Relaxed crystal structures

Cu2Cd2O5 (P42/m), relaxed in r2SCAN:
{"group": "P4_2/m", "cell": {"a": 6.367, "c": 5.198}, "sites": [["Cd", "4j", 0.2634, 0.0956, 0], ["Cu", "4j", 0.3232, 0.5949, 0], ["O", "8k", 0.2176, 0.4207, 0.2552], ["O", "2e", 0, 0, 0.25]]}

BaCu2O4 (I41/a), relaxed in r2SCAN:
{"group": "I4_1/a", "origin": 2, "cell": {"a": 6.27, "c": 9.456}, "sites": [["Ba", "4b", 0, 0.25, 0.625], ["Cu", "8c", 0, 0, 0], ["O", "16f", 0.2442, 0.1038, 0.0818]]}

NbCu3Po4 (P-43m), relaxed in r2SCANh:
{"group": "P-43m", "cell": {"a": 6.106}, "sites": [["Nb", "1a", 0, 0, 0], ["Cu", "3d", 0.5, 0, 0], ["Po", "4e", 0.2591, 0.2591, 0.2591]]}

Cu2HgO4 (Pbcm), relaxed in r2SCAN:
{"group": "Pbcm", "cell": {"a": 3.407, "b": 10.071, "c": 9.366}, "sites": [["Hg", "4d", 0.6303, 0.3434, 0.25], ["Cu", "8e", 0.1464, 0.1122, 0.0679], ["O", "4c", 0.4428, 0.25, 0], ["O", "4d", 0.1488, 0.1836, 0.25], ["O", "8e", 0.1213, 0.4601, 0.1101]]}
